Relaxed structures from a DFT study of Zr at the Σ5 (210)[001] symmetric tilt grain boundary in fcc Cu

They can include metastable forms and reference structures, such as a clean host or a free molecule. Learned potentials proposed many of the starting structures, and made any amorphous part.

A periodic cell (Cu179Zr), relaxed in r2SCAN with the first 30 atoms held:
180
Lattice="10.727 0 0 3.5757 7.9954 0 0 0 24.6857" pbc="T T T"
Cu 2.682 3.903 0
Cu 6.257 3.903 0
Cu 9.833 3.903 0
Cu 4.47 7.901 0
Cu 8.045 7.901 0
Cu 11.621 7.901 0
Cu 4.47 2.358 1.133
Cu 8.045 2.358 1.133
Cu 11.621 2.358 1.133
Cu 6.257 6.355 1.133
Cu 9.833 6.355 1.133
Cu 13.409 6.355 1.133
Cu 2.682 0.771 1.672
Cu 6.257 0.771 1.672
Cu 9.833 0.771 1.672
Cu 4.47 4.769 1.672
Cu 8.045 4.769 1.672
Cu 11.621 4.769 1.672
Cu 2.682 0.771 23.013
Cu 6.257 0.771 23.013
Cu 9.833 0.771 23.013
Cu 4.47 4.769 23.013
Cu 8.045 4.769 23.013
Cu 11.621 4.769 23.013
Cu 4.47 2.358 23.553
Cu 8.045 2.358 23.553
Cu 11.621 2.358 23.553
Cu 6.257 6.355 23.553
Cu 9.833 6.355 23.553
Cu 13.409 6.355 23.553
Cu 2.681 3.185 2.557
Cu 6.26 3.186 2.558
Cu 9.833 3.184 2.561
Cu 4.467 7.179 2.558
Cu 8.046 7.183 2.56
Cu 11.623 7.18 2.557
Cu 0.889 1.529 3.392
Cu 4.472 1.534 3.391
Cu 8.049 1.531 3.394
Cu 2.68 5.524 3.398
Cu 6.26 5.526 3.399
Cu 9.833 5.527 3.395
Cu 4.47 3.933 4.149
Cu 6.251 7.93 4.139
Cu 9.843 7.929 4.143
Cu 13.406 7.927 4.147
Cu 8.05 3.932 4.156
Cu 11.618 3.93 4.153
Cu 2.675 2.324 4.945
Cu 6.266 2.322 4.951
Cu 9.833 2.319 4.965
Cu 4.465 6.312 4.957
Cu 8.05 6.319 4.957
Cu 11.623 6.311 4.957
Cu 4.472 0.703 5.734
Cu 0.882 0.703 5.76
Cu 8.055 0.7 5.769
Cu 2.677 4.691 5.779
Cu 6.263 4.692 5.77
Cu 9.836 4.692 5.774
Cu 4.472 3.091 6.537
Cu 6.249 7.08 6.521
Cu 9.845 7.082 6.533
Cu 13.407 7.082 6.543
Cu 8.054 3.081 6.559
Cu 11.611 3.084 6.561
Cu 2.686 1.477 7.311
Cu 6.259 1.473 7.324
Cu 8.051 5.454 7.347
Cu 9.826 1.472 7.378
Cu 4.477 5.451 7.357
Cu 11.613 5.459 7.362
Cu 8.045 7.845 8.088
Cu 4.475 7.865 8.137
Cu 2.669 3.838 8.184
Cu 6.279 3.846 8.179
Cu 9.828 3.841 8.215
Cu 11.616 7.849 8.17
Cu 4.476 2.281 8.892
Cu 13.424 6.231 8.885
Cu 6.263 6.261 8.887
Cu 9.819 6.257 8.907
Cu 8.035 2.253 8.961
Cu 11.625 2.255 8.955
Cu 2.751 0.629 9.659
Cu 6.177 0.608 9.683
Cu 9.837 0.559 9.753
Cu 4.493 4.575 9.765
Cu 11.607 4.631 9.787
Cu 8.042 4.655 9.775
Cu 4.496 6.989 10.557
Cu 11.643 6.963 10.621
Cu 8.007 7.105 10.615
Cu 2.616 3.078 10.733
Cu 6.339 3.08 10.746
Zr 9.82 2.932 11.141
Cu 1.073 1.244 11.161
Cu 7.868 1.218 11.165
Cu 4.464 1.546 11.17
Cu 2.742 5.487 11.182
Cu 6.249 5.52 11.198
Cu 9.786 5.603 11.216
Cu 9.854 0.111 12.307
Cu 4.485 4.056 12.34
Cu 2.787 0.008 12.357
Cu 6.118 0.026 12.364
Cu 7.934 4.304 12.482
Cu 11.711 4.35 12.455
Cu 4.456 1.706 13.45
Cu 8.059 1.832 13.364
Cu 0.877 1.858 13.359
Cu 2.77 5.79 13.457
Cu 6.164 5.752 13.487
Cu 9.823 5.751 13.494
Cu 2.705 3.347 14.037
Cu 4.474 7.417 14.026
Cu 11.635 7.35 13.969
Cu 6.221 3.319 14.056
Cu 9.831 3.389 14.053
Cu 8.014 7.293 14.104
Cu 2.66 0.914 14.889
Cu 6.274 0.877 14.868
Cu 9.825 0.927 14.85
Cu 4.458 4.886 14.942
Cu 8.005 4.899 14.946
Cu 11.657 4.927 14.924
Cu 4.465 2.498 15.736
Cu 8.038 2.512 15.712
Cu 11.618 2.528 15.711
Cu 13.42 6.54 15.734
Cu 6.224 6.525 15.764
Cu 9.842 6.518 15.757
Cu 0.879 0.111 16.495
Cu 4.463 0.09 16.509
Cu 8.055 0.094 16.475
Cu 2.682 4.085 16.512
Cu 6.243 4.081 16.519
Cu 9.833 4.097 16.508
Cu 2.673 1.677 17.304
Cu 6.261 1.667 17.292
Cu 9.829 1.685 17.287
Cu 4.458 5.682 17.328
Cu 8.039 5.683 17.322
Cu 11.63 5.68 17.318
Cu 4.467 3.26 18.126
Cu 8.043 3.267 18.114
Cu 11.617 3.267 18.119
Cu 6.246 7.273 18.136
Cu 9.84 7.269 18.128
Cu 13.404 7.273 18.126
Cu 0.886 0.857 18.899
Cu 4.47 0.854 18.899
Cu 8.046 0.855 18.891
Cu 2.679 4.849 18.908
Cu 6.254 4.852 18.905
Cu 9.832 4.854 18.905
Cu 2.677 2.443 19.715
Cu 6.26 2.442 19.708
Cu 9.83 2.445 19.708
Cu 4.464 6.445 19.725
Cu 8.044 6.447 19.718
Cu 11.622 6.443 19.723
Cu 2.68 0.036 20.532
Cu 6.258 0.033 20.53
Cu 9.83 0.033 20.53
Cu 4.469 4.027 20.53
Cu 8.045 4.029 20.525
Cu 11.617 4.028 20.527
Cu 0.89 1.6 21.28
Cu 4.471 1.599 21.279
Cu 8.045 1.6 21.278
Cu 2.681 5.595 21.283
Cu 6.257 5.599 21.28
Cu 9.831 5.599 21.282
Cu 2.681 3.223 22.125
Cu 6.258 3.223 22.122
Cu 9.832 3.224 22.124
Cu 4.469 7.224 22.128
Cu 8.045 7.222 22.127
Cu 11.621 7.223 22.128

A periodic cell (Cu179Zr), relaxed in r2SCAN with the first 30 atoms held:
180
Lattice="10.727 0 0 3.5757 7.9954 0 0 0 24.6857" pbc="T T T"
Cu 2.682 3.903 0
Cu 6.257 3.903 0
Cu 9.833 3.903 0
Cu 4.47 7.901 0
Cu 8.045 7.901 0
Cu 11.621 7.901 0
Cu 4.47 2.358 1.133
Cu 8.045 2.358 1.133
Cu 11.621 2.358 1.133
Cu 6.257 6.355 1.133
Cu 9.833 6.355 1.133
Cu 13.409 6.355 1.133
Cu 2.682 0.771 1.672
Cu 6.257 0.771 1.672
Cu 9.833 0.771 1.672
Cu 4.47 4.769 1.672
Cu 8.045 4.769 1.672
Cu 11.621 4.769 1.672
Cu 2.682 0.771 23.013
Cu 6.257 0.771 23.013
Cu 9.833 0.771 23.013
Cu 4.47 4.769 23.013
Cu 8.045 4.769 23.013
Cu 11.621 4.769 23.013
Cu 4.47 2.358 23.553
Cu 8.045 2.358 23.553
Cu 11.621 2.358 23.553
Cu 6.257 6.355 23.553
Cu 9.833 6.355 23.553
Cu 13.409 6.355 23.553
Cu 2.682 3.205 2.55
Cu 6.258 3.204 2.552
Cu 9.833 3.204 2.553
Cu 4.47 7.198 2.555
Cu 8.045 7.2 2.555
Cu 11.621 7.201 2.553
Cu 0.893 1.56 3.39
Cu 4.472 1.562 3.393
Cu 8.044 1.562 3.392
Cu 2.681 5.558 3.396
Cu 6.255 5.559 3.397
Cu 9.834 5.56 3.396
Cu 4.47 3.975 4.144
Cu 8.043 3.978 4.141
Cu 11.621 3.975 4.142
Cu 6.256 7.972 4.143
Cu 9.835 7.973 4.142
Cu 13.408 7.972 4.142
Cu 2.682 2.377 4.937
Cu 6.259 2.38 4.95
Cu 9.831 2.376 4.947
Cu 4.466 6.371 4.956
Cu 8.044 6.373 4.953
Cu 11.623 6.37 4.952
Cu 0.887 0.768 5.754
Cu 4.474 0.771 5.754
Cu 8.046 0.769 5.756
Cu 2.687 4.757 5.768
Cu 6.253 4.769 5.769
Cu 9.83 4.762 5.761
Cu 4.47 3.166 6.54
Cu 8.044 3.174 6.535
Cu 11.621 3.163 6.534
Cu 6.255 7.167 6.538
Cu 9.839 7.162 6.531
Cu 13.404 7.157 6.536
Cu 2.68 1.57 7.319
Cu 6.269 1.567 7.342
Cu 9.823 1.567 7.337
Cu 11.624 5.537 7.339
Cu 8.045 5.566 7.35
Cu 4.464 5.554 7.365
Cu 11.625 7.948 8.14
Cu 4.45 7.965 8.126
Cu 8.059 7.968 8.126
Cu 2.676 3.941 8.183
Cu 6.259 3.967 8.16
Cu 9.835 3.956 8.156
Cu 4.482 2.375 8.909
Cu 8.05 2.38 8.916
Cu 11.604 2.377 8.911
Cu 13.374 6.344 8.907
Cu 6.246 6.394 8.917
Cu 9.874 6.358 8.897
Cu 6.299 0.727 9.729
Cu 9.795 0.733 9.726
Cu 2.676 0.786 9.694
Cu 8.051 4.771 9.729
Cu 4.461 4.706 9.769
Cu 11.619 4.717 9.785
Cu 4.413 7.157 10.518
Cu 8.09 7.178 10.52
Cu 6.319 3.181 10.597
Cu 9.773 3.209 10.623
Cu 2.677 3.126 10.728
Cu 11.629 7.157 10.675
Cu 0.783 1.618 11.179
Cu 4.571 1.619 11.18
Cu 8.052 1.568 11.21
Cu 2.691 5.554 11.205
Cu 6.259 5.562 11.185
Cu 9.818 5.596 11.204
Cu 6.217 0.007 12.341
Zr 2.668 0.083 12.343
Cu 4.528 4.005 12.343
Cu 8.03 4.034 12.343
Cu 11.573 4.031 12.342
Cu 13.456 7.985 12.343
Cu 0.783 1.618 13.507
Cu 4.566 1.621 13.508
Cu 8.05 1.569 13.476
Cu 2.69 5.556 13.478
Cu 6.258 5.561 13.5
Cu 9.817 5.596 13.481
Cu 2.676 3.128 13.959
Cu 11.628 7.158 14.008
Cu 6.316 3.181 14.088
Cu 9.773 3.209 14.06
Cu 4.411 7.159 14.166
Cu 8.089 7.177 14.164
Cu 4.459 4.708 14.917
Cu 11.619 4.718 14.9
Cu 6.297 0.728 14.956
Cu 9.794 0.734 14.959
Cu 2.676 0.786 14.993
Cu 8.051 4.771 14.955
Cu 4.481 2.377 15.777
Cu 8.048 2.381 15.769
Cu 11.602 2.379 15.775
Cu 13.373 6.346 15.777
Cu 6.246 6.393 15.769
Cu 9.873 6.36 15.788
Cu 2.674 3.941 16.504
Cu 6.258 3.966 16.524
Cu 9.835 3.957 16.528
Cu 11.624 7.947 16.543
Cu 4.448 7.967 16.558
Cu 8.058 7.969 16.558
Cu 6.268 1.567 17.343
Cu 9.821 1.567 17.348
Cu 11.623 5.538 17.346
Cu 4.463 5.555 17.321
Cu 8.045 5.566 17.335
Cu 2.679 1.571 17.366
Cu 4.469 3.167 18.146
Cu 6.254 7.168 18.147
Cu 13.403 7.157 18.15
Cu 8.044 3.175 18.15
Cu 11.62 3.163 18.153
Cu 9.838 7.163 18.154
Cu 0.888 0.769 18.932
Cu 4.473 0.771 18.931
Cu 8.045 0.769 18.928
Cu 2.687 4.756 18.918
Cu 6.252 4.769 18.916
Cu 9.829 4.762 18.924
Cu 2.681 2.377 19.748
Cu 6.259 2.38 19.734
Cu 9.83 2.375 19.739
Cu 4.466 6.371 19.728
Cu 8.045 6.373 19.731
Cu 11.622 6.369 19.734
Cu 4.471 3.975 20.542
Cu 8.043 3.978 20.544
Cu 11.62 3.974 20.544
Cu 6.257 7.972 20.542
Cu 9.834 7.973 20.543
Cu 13.408 7.971 20.544
Cu 0.893 1.559 21.295
Cu 4.473 1.561 21.293
Cu 8.044 1.561 21.294
Cu 2.682 5.557 21.289
Cu 6.256 5.559 21.288
Cu 9.834 5.56 21.29
Cu 2.683 3.205 22.136
Cu 6.257 3.203 22.133
Cu 9.832 3.204 22.133
Cu 4.469 7.199 22.13
Cu 8.044 7.2 22.131
Cu 11.622 7.199 22.132

A periodic cell (Cu180Zr), relaxed in r2SCAN with the first 30 atoms held:
181
Lattice="10.727 0 0 3.5757 7.9954 0 0 0 24.6857" pbc="T T T"
Cu 2.682 3.903 0
Cu 6.257 3.903 0
Cu 9.833 3.903 0
Cu 4.47 7.901 0
Cu 8.045 7.901 0
Cu 11.621 7.901 0
Cu 4.47 2.358 1.133
Cu 8.045 2.358 1.133
Cu 11.621 2.358 1.133
Cu 6.257 6.355 1.133
Cu 9.833 6.355 1.133
Cu 13.409 6.355 1.133
Cu 2.682 0.771 1.672
Cu 6.257 0.771 1.672
Cu 9.833 0.771 1.672
Cu 4.47 4.769 1.672
Cu 8.045 4.769 1.672
Cu 11.621 4.769 1.672
Cu 2.682 0.771 23.013
Cu 6.257 0.771 23.013
Cu 9.833 0.771 23.013
Cu 4.47 4.769 23.013
Cu 8.045 4.769 23.013
Cu 11.621 4.769 23.013
Cu 4.47 2.358 23.553
Cu 8.045 2.358 23.553
Cu 11.621 2.358 23.553
Cu 6.257 6.355 23.553
Cu 9.833 6.355 23.553
Cu 13.409 6.355 23.553
Cu 2.682 3.204 2.547
Cu 6.259 3.205 2.543
Cu 9.832 3.204 2.544
Cu 4.471 7.2 2.547
Cu 11.62 7.198 2.547
Cu 8.045 7.196 2.551
Cu 0.892 1.561 3.384
Cu 4.471 1.559 3.38
Cu 8.046 1.557 3.381
Cu 2.685 5.555 3.387
Cu 6.26 5.554 3.393
Cu 9.827 5.554 3.392
Cu 4.475 3.969 4.135
Cu 8.045 3.97 4.136
Cu 11.614 3.973 4.13
Cu 6.257 7.968 4.131
Cu 9.832 7.966 4.13
Cu 13.409 7.967 4.126
Cu 2.68 2.373 4.931
Cu 6.263 2.372 4.923
Cu 9.827 2.374 4.932
Cu 4.473 6.363 4.936
Cu 11.618 6.364 4.934
Cu 8.043 6.363 4.955
Cu 0.889 0.762 5.732
Cu 4.47 0.765 5.723
Cu 8.049 0.763 5.733
Cu 2.679 4.75 5.737
Cu 6.271 4.746 5.765
Cu 9.822 4.759 5.762
Cu 4.483 3.147 6.521
Cu 8.045 3.16 6.535
Cu 11.606 3.163 6.513
Cu 6.252 7.145 6.513
Cu 9.837 7.156 6.519
Cu 13.41 7.152 6.503
Cu 2.67 1.55 7.299
Cu 6.269 1.565 7.301
Cu 9.835 1.564 7.316
Cu 4.469 5.521 7.305
Cu 11.623 5.553 7.318
Cu 8.04 5.541 7.382
Cu 2.681 3.918 8.099
Cu 4.465 7.932 8.095
Cu 8.033 7.961 8.059
Cu 11.641 7.963 8.102
Cu 6.259 3.929 8.194
Cu 9.826 3.963 8.161
Cu 4.455 2.335 8.892
Cu 8.061 2.382 8.913
Cu 11.622 2.355 8.883
Cu 6.197 6.328 8.88
Cu 13.447 6.337 8.861
Cu 9.848 6.377 8.898
Cu 2.624 0.728 9.678
Cu 9.882 0.724 9.682
Cu 6.274 0.772 9.671
Cu 4.408 4.668 9.711
Cu 11.673 4.734 9.67
Cu 8.032 4.718 9.852
Cu 7.988 7.21 10.353
Cu 11.707 7.158 10.487
Cu 9.92 3.143 10.567
Cu 2.618 3.161 10.579
Cu 4.43 7.157 10.599
Cu 6.245 3.076 10.719
Cu 0.907 1.532 11.206
Cu 8.175 1.542 11.164
Cu 4.348 1.583 11.175
Cu 6.071 5.49 11.167
Cu 9.996 5.507 11.159
Cu 2.673 5.553 11.197
Zr 6.26 0.055 12.343
Cu 8.157 3.696 12.346
Cu 4.36 3.93 12.343
Cu 11.666 3.941 12.344
Cu 8.011 6.026 12.339
Cu 6.271 7.933 12.343
Cu 13.397 7.95 12.341
Cu 0.905 1.53 13.481
Cu 8.171 1.539 13.525
Cu 4.348 1.58 13.512
Cu 6.072 5.49 13.516
Cu 9.991 5.501 13.527
Cu 2.674 5.551 13.488
Cu 6.244 3.075 13.97
Cu 9.917 3.138 14.122
Cu 2.618 3.159 14.104
Cu 4.429 7.155 14.084
Cu 11.704 7.152 14.196
Cu 7.986 7.206 14.329
Cu 8.029 4.715 14.84
Cu 2.623 0.726 15.007
Cu 9.88 0.72 15.003
Cu 6.273 0.768 15.016
Cu 4.41 4.666 14.973
Cu 11.672 4.731 15.014
Cu 4.455 2.334 15.795
Cu 8.059 2.381 15.773
Cu 11.62 2.354 15.803
Cu 6.196 6.326 15.804
Cu 13.447 6.336 15.825
Cu 9.848 6.373 15.789
Cu 6.256 3.926 16.494
Cu 9.825 3.961 16.524
Cu 2.681 3.917 16.585
Cu 4.464 7.929 16.589
Cu 8.032 7.959 16.625
Cu 11.64 7.961 16.582
Cu 8.038 5.54 17.305
Cu 2.668 1.548 17.386
Cu 6.268 1.563 17.385
Cu 9.835 1.562 17.369
Cu 4.468 5.518 17.381
Cu 11.623 5.552 17.368
Cu 4.481 3.145 18.167
Cu 8.045 3.159 18.15
Cu 11.606 3.162 18.173
Cu 6.251 7.142 18.174
Cu 9.836 7.155 18.166
Cu 13.409 7.151 18.182
Cu 2.678 4.748 18.949
Cu 6.271 4.744 18.922
Cu 9.82 4.759 18.922
Cu 0.889 0.76 18.952
Cu 4.47 0.763 18.962
Cu 8.049 0.762 18.951
Cu 8.043 6.362 19.73
Cu 2.679 2.37 19.755
Cu 6.263 2.37 19.762
Cu 9.827 2.373 19.752
Cu 4.472 6.361 19.75
Cu 11.618 6.363 19.75
Cu 8.046 3.969 20.549
Cu 4.474 3.967 20.551
Cu 11.614 3.972 20.555
Cu 6.258 7.966 20.556
Cu 9.834 7.965 20.555
Cu 13.408 7.967 20.56
Cu 0.891 1.559 21.302
Cu 4.471 1.558 21.306
Cu 8.047 1.556 21.304
Cu 2.683 5.554 21.299
Cu 6.261 5.553 21.293
Cu 9.828 5.554 21.294
Cu 2.682 3.203 22.139
Cu 6.259 3.204 22.142
Cu 9.831 3.202 22.141
Cu 4.471 7.198 22.139
Cu 8.045 7.196 22.134
Cu 11.619 7.197 22.14

A periodic cell (Cu179Zr), relaxed in r2SCAN with the first 30 atoms held:
180
Lattice="10.727 0 0 3.5757 7.9954 0 0 0 24.6857" pbc="T T T"
Cu 2.682 3.903 0
Cu 6.257 3.903 0
Cu 9.833 3.903 0
Cu 4.47 7.901 0
Cu 8.045 7.901 0
Cu 11.621 7.901 0
Cu 4.47 2.358 1.133
Cu 8.045 2.358 1.133
Cu 11.621 2.358 1.133
Cu 6.257 6.355 1.133
Cu 9.833 6.355 1.133
Cu 13.409 6.355 1.133
Cu 2.682 0.771 1.672
Cu 6.257 0.771 1.672
Cu 9.833 0.771 1.672
Cu 4.47 4.769 1.672
Cu 8.045 4.769 1.672
Cu 11.621 4.769 1.672
Cu 2.682 0.771 23.013
Cu 6.257 0.771 23.013
Cu 9.833 0.771 23.013
Cu 4.47 4.769 23.013
Cu 8.045 4.769 23.013
Cu 11.621 4.769 23.013
Cu 4.47 2.358 23.553
Cu 8.045 2.358 23.553
Cu 11.621 2.358 23.553
Cu 6.257 6.355 23.553
Cu 9.833 6.355 23.553
Cu 13.409 6.355 23.553
Cu 2.681 3.207 2.546
Cu 6.257 3.208 2.555
Cu 9.834 3.205 2.554
Cu 4.468 7.202 2.557
Cu 8.044 7.2 2.558
Cu 11.623 7.203 2.553
Cu 0.891 1.563 3.396
Cu 4.47 1.564 3.393
Cu 8.045 1.566 3.393
Cu 2.689 5.558 3.397
Cu 6.251 5.565 3.399
Cu 9.832 5.56 3.392
Cu 8.042 3.985 4.141
Cu 11.623 3.978 4.147
Cu 9.835 7.976 4.141
Cu 13.406 7.975 4.148
Cu 4.466 3.976 4.15
Cu 6.255 7.977 4.152
Cu 2.68 2.383 4.936
Cu 9.831 2.383 4.95
Cu 11.625 6.37 4.941
Cu 6.258 2.382 4.951
Cu 4.465 6.377 4.966
Cu 8.043 6.381 4.955
Cu 0.881 0.776 5.765
Cu 4.476 0.776 5.758
Cu 8.046 0.778 5.76
Cu 2.676 4.761 5.78
Cu 6.252 4.778 5.768
Cu 9.839 4.769 5.757
Cu 4.47 3.175 6.546
Cu 8.046 3.18 6.531
Cu 11.616 3.173 6.548
Cu 9.864 7.162 6.524
Cu 13.383 7.16 6.534
Cu 6.245 7.184 6.554
Cu 2.684 1.584 7.329
Cu 6.266 1.572 7.343
Cu 8.06 5.587 7.333
Cu 9.817 1.576 7.351
Cu 4.438 5.549 7.367
Cu 11.626 5.566 7.361
Cu 6.287 3.979 8.138
Cu 9.807 4.003 8.141
Cu 4.415 7.946 8.144
Cu 8.097 7.952 8.132
Cu 2.679 3.94 8.207
Cu 11.617 7.983 8.163
Cu 8.041 2.422 8.924
Cu 11.555 2.416 8.931
Cu 4.537 2.461 8.945
Cu 6.244 6.32 8.874
Cu 9.848 6.403 8.947
Cu 13.388 6.388 8.95
Cu 11.615 4.75 9.74
Cu 6.252 0.793 9.758
Cu 9.81 0.772 9.77
Cu 4.442 4.804 9.819
Cu 8.071 4.846 9.772
Zr 2.703 0.742 9.914
Cu 6.323 3.34 10.626
Cu 9.773 3.251 10.606
Cu 11.593 7.249 10.632
Cu 2.676 3.264 10.77
Cu 4.328 7.174 10.818
Cu 8.205 7.195 10.863
Cu 8.02 1.656 11.223
Cu 9.938 5.58 11.247
Cu 6.271 5.754 11.202
Cu 11.446 1.698 11.302
Cu 4.668 1.764 11.314
Cu 2.544 5.632 11.256
Cu 6.335 0.071 12.42
Cu 9.755 0.071 12.404
Cu 11.596 4.012 12.4
Cu 4.48 4.132 12.351
Cu 8.061 4.073 12.351
Cu 6.249 7.99 12.512
Cu 0.916 1.546 13.544
Cu 4.437 1.53 13.54
Cu 8.049 1.601 13.502
Cu 2.667 5.569 13.512
Cu 6.266 5.558 13.481
Cu 9.841 5.567 13.509
Cu 2.691 3.159 14.033
Cu 6.236 3.152 14.001
Cu 9.84 3.151 14.046
Cu 4.448 7.14 14.071
Cu 8.066 7.137 14.068
Cu 11.619 7.165 14.08
Cu 6.265 0.744 14.947
Cu 9.823 0.733 14.948
Cu 4.471 4.722 14.924
Cu 8.041 4.712 14.923
Cu 11.621 4.718 14.944
Cu 2.678 0.725 14.997
Cu 4.471 2.374 15.781
Cu 8.04 2.371 15.775
Cu 11.62 2.37 15.79
Cu 6.256 6.357 15.761
Cu 9.837 6.366 15.776
Cu 13.403 6.365 15.78
Cu 2.685 3.949 16.521
Cu 6.257 3.948 16.516
Cu 9.827 3.952 16.524
Cu 4.46 7.946 16.537
Cu 8.054 7.948 16.53
Cu 11.619 7.952 16.541
Cu 6.257 1.557 17.344
Cu 9.829 1.558 17.342
Cu 4.47 5.549 17.33
Cu 8.044 5.551 17.328
Cu 11.619 5.55 17.337
Cu 2.684 1.561 17.354
Cu 8.042 3.164 18.147
Cu 6.258 7.159 18.14
Cu 4.472 3.164 18.15
Cu 11.619 3.166 18.151
Cu 9.833 7.158 18.151
Cu 13.407 7.159 18.152
Cu 0.893 0.764 18.923
Cu 4.47 0.762 18.923
Cu 8.045 0.764 18.927
Cu 2.683 4.76 18.918
Cu 6.258 4.76 18.915
Cu 9.83 4.761 18.92
Cu 2.681 2.375 19.738
Cu 6.258 2.372 19.736
Cu 9.832 2.373 19.735
Cu 4.472 6.369 19.73
Cu 8.043 6.368 19.73
Cu 11.62 6.367 19.734
Cu 4.471 3.974 20.541
Cu 8.045 3.973 20.541
Cu 11.621 3.974 20.544
Cu 6.258 7.971 20.54
Cu 9.832 7.97 20.541
Cu 13.409 7.971 20.543
Cu 0.894 1.558 21.291
Cu 4.47 1.558 21.291
Cu 8.045 1.558 21.293
Cu 2.684 5.555 21.29
Cu 6.258 5.557 21.289
Cu 9.832 5.556 21.291
Cu 2.683 3.202 22.131
Cu 6.258 3.203 22.131
Cu 9.832 3.2 22.131
Cu 4.47 7.199 22.129
Cu 8.045 7.198 22.13
Cu 11.621 7.198 22.13

A periodic cell (Cu179Zr), relaxed in r2SCAN with the first 30 atoms held:
180
Lattice="10.727 0 0 3.5757 7.9954 0 0 0 24.6857" pbc="T T T"
Cu 2.682 3.903 0
Cu 6.257 3.903 0
Cu 9.833 3.903 0
Cu 4.47 7.901 0
Cu 8.045 7.901 0
Cu 11.621 7.901 0
Cu 4.47 2.358 1.133
Cu 8.045 2.358 1.133
Cu 11.621 2.358 1.133
Cu 6.257 6.355 1.133
Cu 9.833 6.355 1.133
Cu 13.409 6.355 1.133
Cu 2.682 0.771 1.672
Cu 6.257 0.771 1.672
Cu 9.833 0.771 1.672
Cu 4.47 4.769 1.672
Cu 8.045 4.769 1.672
Cu 11.621 4.769 1.672
Cu 2.682 0.771 23.013
Cu 6.257 0.771 23.013
Cu 9.833 0.771 23.013
Cu 4.47 4.769 23.013
Cu 8.045 4.769 23.013
Cu 11.621 4.769 23.013
Cu 4.47 2.358 23.553
Cu 8.045 2.358 23.553
Cu 11.621 2.358 23.553
Cu 6.257 6.355 23.553
Cu 9.833 6.355 23.553
Cu 13.409 6.355 23.553
Cu 2.683 3.215 2.559
Cu 6.257 3.216 2.558
Cu 9.833 3.215 2.557
Cu 4.468 7.215 2.556
Cu 8.047 7.217 2.555
Cu 11.621 7.214 2.556
Cu 0.892 1.585 3.4
Cu 4.472 1.586 3.402
Cu 8.045 1.585 3.403
Cu 2.683 5.584 3.398
Cu 6.255 5.585 3.396
Cu 9.833 5.584 3.399
Cu 2.681 0.013 4.149
Cu 4.471 4.01 4.15
Cu 8.045 4.009 4.147
Cu 11.619 4.01 4.14
Cu 6.261 0.01 4.151
Cu 9.829 0.011 4.152
Cu 2.683 2.418 4.96
Cu 6.26 2.416 4.962
Cu 9.829 2.417 4.964
Cu 4.467 6.422 4.957
Cu 8.042 6.419 4.953
Cu 11.626 6.413 4.96
Cu 0.89 0.824 5.776
Cu 4.473 0.821 5.775
Cu 8.044 0.815 5.785
Cu 2.682 4.818 5.768
Cu 6.257 4.824 5.763
Cu 9.831 4.822 5.767
Cu 4.476 3.227 6.546
Cu 8.041 3.228 6.544
Cu 11.618 3.236 6.53
Cu 6.254 7.236 6.548
Cu 9.835 7.22 6.544
Cu 13.409 7.227 6.559
Cu 4.476 5.639 7.349
Cu 8.036 5.637 7.349
Cu 2.683 1.643 7.359
Cu 6.264 1.623 7.373
Cu 9.823 1.634 7.368
Cu 11.62 5.63 7.37
Cu 9.817 4.051 8.147
Cu 4.482 0.044 8.161
Cu 8.036 0.025 8.189
Cu 0.886 0.061 8.176
Cu 6.261 4.034 8.152
Cu 2.692 4.052 8.151
Cu 4.494 2.452 8.928
Cu 8.028 2.453 8.935
Cu 11.612 2.486 8.917
Cu 6.253 6.497 8.923
Cu 9.824 6.461 8.932
Cu 13.417 6.457 8.938
Cu 4.538 4.863 9.724
Cu 7.976 4.879 9.731
Cu 6.255 0.817 9.815
Cu 9.845 0.828 9.78
Cu 2.67 0.874 9.758
Cu 11.617 4.844 9.788
Cu 2.792 3.386 10.566
Cu 9.724 3.388 10.562
Cu 7.985 7.293 10.633
Cu 6.261 3.241 10.66
Cu 11.629 7.244 10.685
Cu 4.511 7.287 10.652
Cu 4.417 1.685 11.233
Cu 8.097 1.665 11.225
Cu 2.772 5.716 11.227
Cu 6.248 5.658 11.245
Cu 9.74 5.752 11.219
Zr 0.894 1.893 11.523
Cu 6.227 0.091 12.349
Cu 8.049 4.014 12.341
Cu 11.594 4.463 12.294
Cu 4.482 4.039 12.362
Cu 6.3 7.946 12.431
Cu 13.388 7.942 12.424
Cu 4.441 1.545 13.505
Cu 8.069 1.519 13.493
Cu 6.327 5.441 13.512
Cu 2.688 5.486 13.514
Cu 9.754 5.511 13.496
Cu 0.882 1.207 13.826
Cu 2.531 3.053 13.898
Cu 9.956 3.056 13.893
Cu 6.27 3.066 14.027
Cu 11.565 7.065 14.006
Cu 4.513 6.914 14.06
Cu 8.059 7.101 14.075
Cu 6.257 0.674 14.925
Cu 4.464 4.583 14.917
Cu 8.073 4.609 14.947
Cu 11.591 4.676 14.926
Cu 2.775 0.638 15.016
Cu 9.721 0.613 15.002
Cu 4.474 2.297 15.788
Cu 8.044 2.296 15.776
Cu 11.612 2.352 15.838
Cu 6.278 6.272 15.779
Cu 9.823 6.29 15.78
Cu 13.396 6.276 15.775
Cu 2.682 3.886 16.512
Cu 6.261 3.878 16.525
Cu 9.825 3.884 16.534
Cu 4.467 7.893 16.496
Cu 11.58 7.868 16.55
Cu 8.079 7.878 16.562
Cu 4.472 5.494 17.318
Cu 8.045 5.485 17.347
Cu 11.616 5.48 17.338
Cu 2.685 1.505 17.357
Cu 6.26 1.5 17.351
Cu 9.823 1.497 17.352
Cu 4.469 3.116 18.15
Cu 6.255 7.112 18.139
Cu 13.408 7.108 18.134
Cu 8.042 3.108 18.156
Cu 11.62 3.118 18.174
Cu 9.832 7.099 18.166
Cu 0.892 0.717 18.92
Cu 4.471 0.722 18.934
Cu 8.043 0.717 18.934
Cu 2.687 4.718 18.917
Cu 6.253 4.719 18.918
Cu 9.829 4.712 18.932
Cu 2.684 2.339 19.741
Cu 6.256 2.339 19.74
Cu 9.831 2.334 19.743
Cu 4.469 6.334 19.72
Cu 8.038 6.334 19.735
Cu 11.626 6.328 19.731
Cu 4.471 3.947 20.542
Cu 8.041 3.947 20.544
Cu 11.623 3.949 20.548
Cu 6.255 7.944 20.538
Cu 9.833 7.943 20.547
Cu 13.409 7.941 20.537
Cu 0.895 1.538 21.294
Cu 4.469 1.539 21.297
Cu 8.045 1.538 21.297
Cu 2.688 5.536 21.29
Cu 6.253 5.538 21.29
Cu 9.832 5.537 21.292
Cu 2.683 3.191 22.134
Cu 6.257 3.191 22.133
Cu 9.833 3.19 22.131
Cu 4.47 7.187 22.126
Cu 8.044 7.187 22.129
Cu 11.622 7.184 22.127
